Relaxed structures: I4/mmm ZrAl3(001) on P42/mnm RuO2(110)

5 cells of ZrAl3(001) on 4 of RuO2(110), with [120] along [1-12]; the film is strained by +0.1% and −1.5% in the plane and +0.5% along its normal. The learned potential PET-MAD placed the film on the substrate, for up to three pairs of terminations. DFT then relaxed up to 6 Å on each side of the interface, with the rest of the substrate held and the rest of the film rigid, and the same atoms of each slab alone.

The interface (60 Al, 64 O, 32 Ru and 20 Zr atoms), relaxed in r2SCAN+rVV10:
176
Lattice="6.2205 6.3195 0 -6.2205 6.3195 0 0 0 43.2" pbc="T T F"
O -0.004 0.005 7.552
O -3.115 6.324 7.552
O -0.004 6.324 7.552
O 3.106 6.324 7.552
Ru -4.668 6.321 8.645
Ru -1.557 6.321 8.645
Ru 1.553 6.32 8.645
Ru 4.663 6.321 8.645
O -1.554 1.961 8.677
O 1.556 1.961 8.677
O -1.553 4.363 8.675
O 1.558 4.363 8.675
O -1.554 8.28 8.677
O 1.556 8.28 8.677
O -1.553 10.682 8.675
O 1.558 10.682 8.675
Ru -3.108 3.162 8.821
Ru 0.002 3.162 8.821
Ru 3.112 3.162 8.821
Ru 0.002 9.482 8.821
O 0.002 0.001 9.934
O -3.109 6.321 9.934
O 0.002 6.321 9.934
O 3.112 6.321 9.934
O -0.001 3.159 10.69
O 3.109 3.159 10.69
O -0.001 9.479 10.69
O 3.109 9.479 10.69
Ru 0.001 0.002 11.874
Ru -1.555 3.16 11.904
Ru 1.555 3.16 11.904
O -4.664 5.1 11.89
O -1.553 5.1 11.89
O 1.557 5.1 11.89
O 4.667 5.1 11.89
Ru -3.109 6.322 11.874
Ru 0.001 6.322 11.874
Ru 3.112 6.322 11.874
O -4.664 7.54 11.889
O -1.554 7.54 11.889
O 1.556 7.54 11.889
O 4.667 7.54 11.889
Ru -1.555 9.48 11.904
Ru 1.555 9.48 11.904
O -3.11 3.16 13.123
O 0 3.16 13.123
O 3.11 3.16 13.123
O 0 9.479 13.123
O 0 0 13.824
O -3.11 6.319 13.824
O 0 6.319 13.824
O 3.11 6.319 13.824
O -1.558 1.936 15.043
Ru -3.111 3.168 15.008
Ru -0.003 3.165 15.017
O -1.556 4.397 15.041
O 1.558 4.389 15.05
O -1.555 8.24 15.041
O 1.564 8.246 15.031
Ru -3.107 9.472 15.017
Ru 0.001 9.469 15.008
O -1.553 10.701 15.042
O 1.546 10.711 15.03
O 1.551 1.928 15.05
Ru -4.658 6.32 15.114
Ru -1.556 6.318 15.121
Ru 1.547 6.317 15.114
Ru 4.665 6.318 15.071
O -6.207 6.306 16.302
O 3.097 6.328 16.303
O -3.145 6.318 16.364
O 0.034 6.318 16.362
O 0.009 3.223 16.935
O -3.16 3.273 16.909
O -3.12 9.417 16.935
O 0.048 9.367 16.909
O 4.697 4.92 18.021
O 4.632 7.717 18.017
Ru 1.555 3.16 18.101
Ru -1.598 3.267 18.058
Ru -1.513 9.371 18.058
Ru 1.554 9.478 18.101
O -1.584 5.119 18.285
Ru 3.342 6.298 18.343
Ru 5.986 6.341 18.342
O -1.528 7.518 18.281
Ru 0.011 6.262 18.472
Ru -3.124 6.376 18.477
O 1.693 5.063 18.608
O -4.805 7.574 18.597
O -4.822 5.091 18.66
O 1.71 7.546 18.654
O -0.076 3.034 19.486
O 3.187 3.28 19.492
O -3.218 3.406 19.554
O 0.106 9.226 19.553
Al 0.686 1.505 20.313
Al 2.422 4.803 20.32
Al -3.945 4.981 20.358
Al 0.831 7.649 20.355
Al -1.551 6.309 20.622
Al 4.671 6.313 20.657
Al -2.879 8.487 20.847
Al -0.238 4.119 20.86
Al 3.493 8.791 20.942
Al -0.388 10.147 20.948
Al -0.914 1.875 22.826
Al 4.021 4.421 22.831
Zr 2.77 6.934 22.82
Al 1.553 9.467 22.798
Zr 0.337 11.999 22.827
Zr 1.554 3.148 22.862
Zr -2.14 4.434 22.938
Al 0.321 5.718 22.916
Al -3.436 6.9 22.917
Zr -0.976 8.184 22.937
Al 0.919 1.246 24.934
Al -4.059 5.026 24.94
Al 2.186 5.05 24.934
Al 4.663 6.308 24.917
Al 0.945 7.589 24.939
Al 3.429 8.826 24.939
Al -0.322 10.108 24.941
Al -0.297 3.771 24.952
Al -1.557 6.308 24.976
Al -2.817 8.845 24.953
Zr 1.553 3.148 26.98
Zr -2.179 4.412 26.98
Zr 2.797 6.939 26.98
Zr -0.935 8.203 26.98
Zr 0.309 11.995 26.98
Al -0.936 1.884 27.085
Al 4.041 4.412 27.085
Al 0.309 5.676 27.085
Al -3.424 6.939 27.085
Al 1.553 9.467 27.085
Al 0.932 1.254 29.238
Al -0.314 3.779 29.242
Al -4.046 5.043 29.242
Al 2.177 5.045 29.238
Al -1.556 6.309 29.238
Al 4.662 6.307 29.242
Al 0.93 7.57 29.242
Al -2.802 8.834 29.242
Al 3.421 8.837 29.238
Al -0.312 10.101 29.238
Al 1.553 3.145 31.341
Al -2.179 4.409 31.341
Al 2.797 6.937 31.341
Al -0.935 8.201 31.341
Al 0.309 11.993 31.341
Zr -0.934 1.881 31.503
Zr 4.043 4.409 31.503
Zr 0.31 5.673 31.503
Zr -3.422 6.937 31.503
Zr 1.554 9.464 31.503
Al 0.929 1.251 33.526
Al -0.314 3.779 33.529
Al -4.046 5.043 33.529
Al 2.174 5.043 33.526
Al -1.559 6.307 33.526
Al 4.662 6.306 33.529
Al 0.93 7.57 33.529
Al -2.802 8.834 33.529
Al 3.418 8.835 33.526
Al -0.315 10.098 33.526
Zr -0.94 1.88 35.488
Zr 4.037 4.407 35.488
Zr 0.304 5.671 35.488
Zr -3.428 6.935 35.488
Zr 1.548 9.463 35.488
Al 1.549 3.146 35.654
Al -2.183 4.41 35.654
Al 2.793 6.938 35.654
Al -0.939 8.202 35.654
Al 0.305 11.993 35.654

The strained slab of I4/mmm ZrAl3(001) alone (60 Al and 20 Zr atoms), relaxed in r2SCAN+rVV10:
80
Lattice="6.2205 6.3195 0 -6.2205 6.3195 0 0 0 28" pbc="T T F"
Al 0.931 1.245 6.539
Al -0.313 3.772 6.535
Al -4.045 5.037 6.536
Al 2.175 5.036 6.539
Al -1.557 6.3 6.539
Al 4.663 6.3 6.535
Al 0.931 7.564 6.535
Al -2.801 8.828 6.535
Al 3.419 8.828 6.539
Al -0.313 10.092 6.539
Al -0.935 1.877 8.636
Al 4.042 4.405 8.636
Al 0.309 5.669 8.636
Al -3.423 6.933 8.636
Al 1.554 9.46 8.636
Zr 1.554 3.141 8.707
Zr -2.179 4.405 8.707
Zr 2.798 6.933 8.707
Zr -0.934 8.197 8.707
Zr 0.31 11.988 8.707
Al 0.932 1.246 10.775
Al -0.312 3.773 10.773
Al -4.044 5.037 10.773
Al 2.176 5.037 10.776
Al -1.557 6.301 10.776
Al 4.665 6.301 10.773
Al 0.932 7.564 10.773
Al -2.8 8.828 10.773
Al 3.42 8.829 10.776
Al -0.312 10.093 10.776
Zr 1.556 3.141 12.808
Zr -2.177 4.405 12.808
Zr 2.8 6.933 12.808
Zr -0.933 8.197 12.808
Zr 0.311 11.989 12.808
Al -0.933 1.877 12.912
Al 4.043 4.405 12.912
Al 0.311 5.669 12.912
Al -3.421 6.933 12.912
Al 1.555 9.461 12.912
Al 0.935 1.247 15.065
Al -0.312 3.772 15.069
Al -4.044 5.036 15.069
Al 2.179 5.039 15.065
Al -1.553 6.303 15.065
Al 4.665 6.3 15.069
Al 0.932 7.564 15.069
Al -2.8 8.828 15.069
Al 3.423 8.831 15.065
Al -0.309 10.094 15.065
Al 1.555 3.139 17.169
Al -2.177 4.403 17.169
Al 2.799 6.931 17.169
Al -0.933 8.194 17.169
Al 0.311 11.986 17.169
Zr -0.932 1.875 17.331
Zr 4.045 4.402 17.331
Zr 0.312 5.666 17.331
Zr -3.42 6.93 17.331
Zr 1.557 9.458 17.331
Al 0.932 1.245 19.353
Al -0.312 3.772 19.356
Al -4.044 5.036 19.356
Al 2.176 5.036 19.353
Al -1.556 6.3 19.353
Al 4.665 6.3 19.356
Al 0.932 7.564 19.356
Al -2.8 8.828 19.356
Al 3.42 8.828 19.353
Al -0.312 10.092 19.353
Zr -0.938 1.873 21.315
Zr 4.039 4.401 21.315
Zr 0.306 5.665 21.315
Zr -3.426 6.929 21.315
Zr 1.551 9.457 21.315
Al 1.551 3.14 21.482
Al -2.181 4.404 21.482
Al 2.796 6.931 21.482
Al -0.937 8.195 21.482
Al 0.307 11.987 21.482

The interface (60 Al, 64 O, 32 Ru and 20 Zr atoms), relaxed in r2SCAN+rVV10:
176
Lattice="6.2205 6.3195 0 -6.2205 6.3195 0 0 0 43.2" pbc="T T F"
O -0.004 0.005 7.511
O -3.115 6.324 7.511
O -0.004 6.324 7.511
O 3.106 6.324 7.511
O -1.554 1.961 8.635
O 1.556 1.961 8.635
O -1.553 4.363 8.634
O 1.558 4.363 8.634
Ru -4.668 6.321 8.603
Ru -1.557 6.321 8.603
Ru 1.553 6.32 8.603
Ru 4.663 6.321 8.603
O -1.554 8.28 8.635
O 1.556 8.28 8.635
O -1.553 10.682 8.634
O 1.558 10.682 8.634
Ru -3.108 3.162 8.779
Ru 0.002 3.162 8.779
Ru 3.112 3.162 8.779
Ru 0.002 9.482 8.779
O 0.002 0.001 9.893
O -3.109 6.321 9.893
O 0.002 6.321 9.893
O 3.112 6.321 9.893
O -0.001 3.159 10.649
O 3.109 3.159 10.649
O -0.001 9.479 10.649
O 3.109 9.479 10.649
Ru 0.001 0.002 11.833
O -4.664 5.1 11.849
O -1.553 5.1 11.849
O 1.557 5.1 11.849
O 4.667 5.1 11.849
Ru -3.109 6.322 11.833
Ru 0.001 6.322 11.833
Ru 3.112 6.322 11.833
O -4.664 7.54 11.848
O -1.554 7.54 11.848
O 1.556 7.54 11.848
O 4.667 7.54 11.848
Ru -1.555 3.16 11.863
Ru 1.555 3.16 11.863
Ru -1.555 9.48 11.863
Ru 1.555 9.48 11.863
O -3.11 3.16 13.082
O 0 3.16 13.082
O 3.11 3.16 13.082
O 0 9.479 13.082
O 0 0 13.783
O -3.11 6.319 13.783
O 0 6.319 13.783
O 3.11 6.319 13.783
Ru 3.086 9.484 14.927
O 1.55 10.721 14.943
O -1.567 1.932 15.006
O 1.553 1.929 15.023
Ru -0.016 3.168 14.964
Ru 3.114 3.163 14.974
O -1.57 4.402 14.999
O 1.548 4.396 15.001
Ru 4.657 6.316 15.032
O -1.546 8.247 15.026
O 1.546 8.24 14.981
Ru 0.007 9.482 14.981
O -1.547 10.71 14.992
Ru -4.648 6.313 15.052
Ru -1.554 6.325 15.107
Ru 1.543 6.319 15.079
O 0.011 12.577 16.214
O 3.098 6.301 16.269
O -3.111 6.316 16.352
O 0.003 6.337 16.358
O 2.993 9.532 16.808
O -0.004 3.236 16.893
O 0.101 9.528 16.918
O -2.997 9.553 16.914
Ru -1.77 3.218 17.928
Ru 1.579 3.242 17.939
O 4.603 7.622 18.145
Ru -1.431 9.55 18.066
Ru 0.024 0.186 18.204
O -4.651 7.698 18.171
Ru 1.643 9.482 18.197
O 1.562 5.078 18.283
O -1.627 5.138 18.382
Ru 3.131 6.279 18.363
O -1.503 7.618 18.408
O -4.705 5.141 18.532
Ru -3.15 6.454 18.529
O 1.592 7.529 18.536
Ru 0.015 6.292 18.586
O 4.792 5.093 18.714
O 3.209 3.278 19.639
O 0.194 9.566 19.692
O -0.589 3.016 19.774
Al -1.269 1.371 20.036
O 2.695 9.212 20.055
Zr -2.192 4.519 20.26
Al 3.787 4.823 20.388
Zr -1.338 8.104 20.435
Zr 0.346 11.735 20.351
Zr 2.244 7.056 20.619
Zr 1.316 3.13 20.693
Al -3.667 6.861 21.084
Al 0.049 5.707 21.171
Al 1.27 9.437 21.222
Al 4.405 6.383 22.641
Al 0.6 1.216 22.769
Al 2.021 5.019 22.8
Al -0.768 10.147 22.788
Al -0.639 3.782 22.88
Al -4.277 5.013 22.881
Al -1.844 6.29 22.936
Al 0.568 7.603 22.924
Al -3.061 8.763 22.875
Al 3.211 8.816 22.933
Zr 1.269 3.132 24.9
Zr 2.529 6.915 24.92
Zr -0.016 12 24.885
Zr -2.461 4.393 24.99
Al 0.021 5.666 25.027
Al -3.718 6.926 25.015
Zr -1.229 8.216 24.988
Al -1.221 1.875 25.081
Al 3.748 4.401 25.056
Al 1.264 9.463 25.051
Al 0.646 1.247 27.181
Al -0.6 3.772 27.186
Al -4.333 5.036 27.186
Al 1.89 5.039 27.181
Al -1.842 6.303 27.181
Al 4.376 6.3 27.186
Al 0.644 7.564 27.186
Al -3.088 8.828 27.186
Al 3.135 8.831 27.181
Al -0.598 10.095 27.181
Al 1.265 3.141 29.34
Al -2.468 4.404 29.34
Al 2.509 6.932 29.34
Al -1.224 8.196 29.34
Al 0.021 11.988 29.34
Zr -1.223 1.877 29.442
Zr 3.754 4.405 29.442
Zr 0.021 5.668 29.442
Zr -3.711 6.932 29.442
Zr 1.266 9.46 29.442
Al 0.64 1.244 31.473
Al -0.609 3.774 31.473
Al -4.341 5.038 31.473
Al 1.884 5.036 31.473
Al -1.849 6.3 31.473
Al 4.368 6.302 31.473
Al 0.635 7.566 31.473
Al -3.097 8.83 31.473
Al 3.128 8.827 31.473
Al -0.604 10.091 31.473
Zr -1.226 1.875 33.518
Zr 3.75 4.403 33.518
Zr 0.018 5.667 33.518
Zr -3.714 6.931 33.518
Zr 1.262 9.459 33.518
Al 1.26 3.14 33.61
Al -2.473 4.404 33.61
Al 2.504 6.931 33.61
Al -1.229 8.195 33.61
Al 0.016 11.987 33.61
Al 0.637 1.244 35.73
Al -0.603 3.771 35.725
Al -4.335 5.035 35.725
Al 1.881 5.036 35.73
Al -1.852 6.3 35.73
Al 4.373 6.299 35.725
Al 0.641 7.563 35.725
Al -3.091 8.827 35.725
Al 3.125 8.828 35.73
Al -0.607 10.091 35.73

The strained slab of I4/mmm ZrAl3(001) alone (60 Al and 20 Zr atoms), relaxed in r2SCAN+rVV10:
80
Lattice="6.2205 6.3195 0 -6.2205 6.3195 0 0 0 28" pbc="T T F"
Al -1.204 1.855 6.417
Al 3.772 4.383 6.417
Al 0.04 5.647 6.417
Al -3.693 6.911 6.417
Al 1.284 9.439 6.417
Zr 1.284 3.12 6.642
Zr -2.449 4.383 6.642
Zr 2.528 6.911 6.642
Zr -1.204 8.175 6.642
Zr 0.04 11.967 6.642
Al 0.662 1.224 8.606
Al -0.582 3.751 8.611
Al -4.315 5.015 8.611
Al 1.906 5.015 8.606
Al -1.826 6.279 8.606
Al 4.394 6.279 8.611
Al 0.662 7.543 8.611
Al -3.071 8.807 8.611
Al 3.15 8.807 8.606
Al -0.582 10.071 8.606
Zr 1.284 3.12 10.657
Zr -2.448 4.384 10.657
Zr 2.528 6.911 10.657
Zr -1.204 8.175 10.657
Zr 0.04 11.967 10.657
Al -1.204 1.856 10.777
Al 3.772 4.383 10.777
Al 0.04 5.647 10.777
Al -3.692 6.911 10.777
Al 1.284 9.439 10.777
Al 0.663 1.226 12.932
Al -0.583 3.751 12.937
Al -4.316 5.015 12.937
Al 1.907 5.017 12.932
Al -1.825 6.281 12.932
Al 4.393 6.279 12.937
Al 0.661 7.543 12.937
Al -3.071 8.806 12.937
Al 3.152 8.809 12.932
Al -0.581 10.073 12.932
Al 1.282 3.119 15.091
Al -2.45 4.383 15.091
Al 2.526 6.911 15.091
Al -1.206 8.175 15.091
Al 0.038 11.966 15.091
Zr -1.206 1.855 15.193
Zr 3.771 4.383 15.193
Zr 0.039 5.647 15.193
Zr -3.694 6.911 15.193
Zr 1.283 9.439 15.193
Al 0.657 1.222 17.224
Al -0.591 3.752 17.224
Al -4.324 5.016 17.224
Al 1.901 5.014 17.224
Al -1.831 6.278 17.224
Al 4.385 6.28 17.224
Al 0.653 7.544 17.224
Al -3.08 8.808 17.224
Al 3.145 8.806 17.224
Al -0.587 10.07 17.224
Zr -1.209 1.854 19.269
Zr 3.767 4.382 19.269
Zr 0.035 5.646 19.269
Zr -3.697 6.91 19.269
Zr 1.279 9.437 19.269
Al 1.277 3.118 19.361
Al -2.456 4.382 19.361
Al 2.521 6.91 19.361
Al -1.211 8.174 19.361
Al 0.033 11.965 19.361
Al 0.654 1.223 21.481
Al -0.586 3.75 21.476
Al -4.318 5.014 21.476
Al 1.898 5.014 21.481
Al -1.834 6.278 21.481
Al 4.39 6.277 21.476
Al 0.658 7.541 21.476
Al -3.074 8.805 21.476
Al 3.142 8.806 21.481
Al -0.59 10.07 21.481
